Relaxed structures: CsRbNaAs

Hydrostatic pressure was applied to CsRbNaAs. The atoms and the lattice relaxed at each pressure.

CsRbNaAs (P63mc), relaxed in r2SCAN+D3(BJ)-ATM:
{"group": "P6_3mc", "cell": {"a": 5.402, "c": 11.808}, "sites": [["As", "2b", "1/3", "2/3", 0.2468], ["Cs", "2b", "1/3", "2/3", 0.9142], ["Na", "2a", 0, 0, 0.2461], ["Rb", "2b", "1/3", "2/3", 0.593]]}

CsRbNaAs (P63mc), at 1 GPa, relaxed in HSE06:
{"group": "P6_3mc", "cell": {"a": 5.365, "c": 11.631}, "sites": [["As", "2b", "1/3", "2/3", 0.2475], ["Cs", "2b", "1/3", "2/3", 0.9143], ["Na", "2a", 0, 0, 0.2459], ["Rb", "2b", "1/3", "2/3", 0.5924]]}

CsRbNaAs (P63mc), at 1 GPa, relaxed in PBEsol:
{"group": "P6_3mc", "cell": {"a": 5.319, "c": 11.289}, "sites": [["As", "2b", "1/3", "2/3", 0.249], ["Cs", "2b", "1/3", "2/3", 0.9152], ["Na", "2a", 0, 0, 0.2464], ["Rb", "2b", "1/3", "2/3", 0.5893]]}

CsRbNaAs (P63mc), at 1 GPa, relaxed in r2SCAN:
{"group": "P6_3mc", "cell": {"a": 5.36, "c": 11.545}, "sites": [["As", "2b", "1/3", "2/3", 0.2476], ["Cs", "2b", "1/3", "2/3", 0.9153], ["Na", "2a", 0, 0, 0.2464], ["Rb", "2b", "1/3", "2/3", 0.5906]]}

CsRbNaAs (P63mc), at 1 GPa, relaxed in r2SCAN+D3(BJ)-ATM:
{"group": "P6_3mc", "cell": {"a": 5.327, "c": 11.423}, "sites": [["As", "2b", "1/3", "2/3", 0.248], ["Cs", "2b", "1/3", "2/3", 0.916], ["Na", "2a", 0, 0, 0.2466], ["Rb", "2b", "1/3", "2/3", 0.5894]]}

CsRbNaAs (P63mc), at 2 GPa, relaxed in HSE06:
{"group": "P6_3mc", "cell": {"a": 5.299, "c": 11.314}, "sites": [["As", "2b", "1/3", "2/3", 0.2484], ["Cs", "2b", "1/3", "2/3", 0.9158], ["Na", "2a", 0, 0, 0.2463], ["Rb", "2b", "1/3", "2/3", 0.5895]]}

CsRbNaAs (P63mc), at 2 GPa, relaxed in PBEsol:
{"group": "P6_3mc", "cell": {"a": 5.249, "c": 11.036}, "sites": [["As", "2b", "1/3", "2/3", 0.2496], ["Cs", "2b", "1/3", "2/3", 0.9164], ["Na", "2a", 0, 0, 0.2466], ["Rb", "2b", "1/3", "2/3", 0.5875]]}

CsRbNaAs (P63mc), at 2 GPa, relaxed in r2SCAN:
{"group": "P6_3mc", "cell": {"a": 5.29, "c": 11.28}, "sites": [["As", "2b", "1/3", "2/3", 0.2483], ["Cs", "2b", "1/3", "2/3", 0.9165], ["Na", "2a", 0, 0, 0.2468], ["Rb", "2b", "1/3", "2/3", 0.5884]]}

CsRbNaAs (P63mc), at 2 GPa, relaxed in r2SCAN+D3(BJ)-ATM:
{"group": "P6_3mc", "cell": {"a": 5.259, "c": 11.188}, "sites": [["As", "2b", "1/3", "2/3", 0.2485], ["Cs", "2b", "1/3", "2/3", 0.9169], ["Na", "2a", 0, 0, 0.2469], ["Rb", "2b", "1/3", "2/3", 0.5877]]}

CsRbNaAs (P63mc), at 4 GPa, relaxed in HSE06:
{"group": "P6_3mc", "cell": {"a": 5.184, "c": 10.936}, "sites": [["As", "2b", "1/3", "2/3", 0.2492], ["Cs", "2b", "1/3", "2/3", 0.9173], ["Na", "2a", 0, 0, 0.2466], ["Rb", "2b", "1/3", "2/3", 0.5869]]}

CsRbNaAs (P63mc), at 4 GPa, relaxed in PBEsol:
{"group": "P6_3mc", "cell": {"a": 5.132, "c": 10.707}, "sites": [["As", "2b", "1/3", "2/3", 0.25], ["Cs", "2b", "1/3", "2/3", 0.9177], ["Na", "2a", 0, 0, 0.2467], ["Rb", "2b", "1/3", "2/3", 0.5856]]}

CsRbNaAs (P63mc), at 4 GPa, relaxed in r2SCAN:
{"group": "P6_3mc", "cell": {"a": 5.175, "c": 10.938}, "sites": [["As", "2b", "1/3", "2/3", 0.2489], ["Cs", "2b", "1/3", "2/3", 0.9177], ["Na", "2a", 0, 0, 0.2472], ["Rb", "2b", "1/3", "2/3", 0.5863]]}

CsRbNaAs (P63mc), at 4 GPa, relaxed in r2SCAN+D3(BJ)-ATM:
{"group": "P6_3mc", "cell": {"a": 5.147, "c": 10.87}, "sites": [["As", "2b", "1/3", "2/3", 0.249], ["Cs", "2b", "1/3", "2/3", 0.918], ["Na", "2a", 0, 0, 0.2472], ["Rb", "2b", "1/3", "2/3", 0.5858]]}
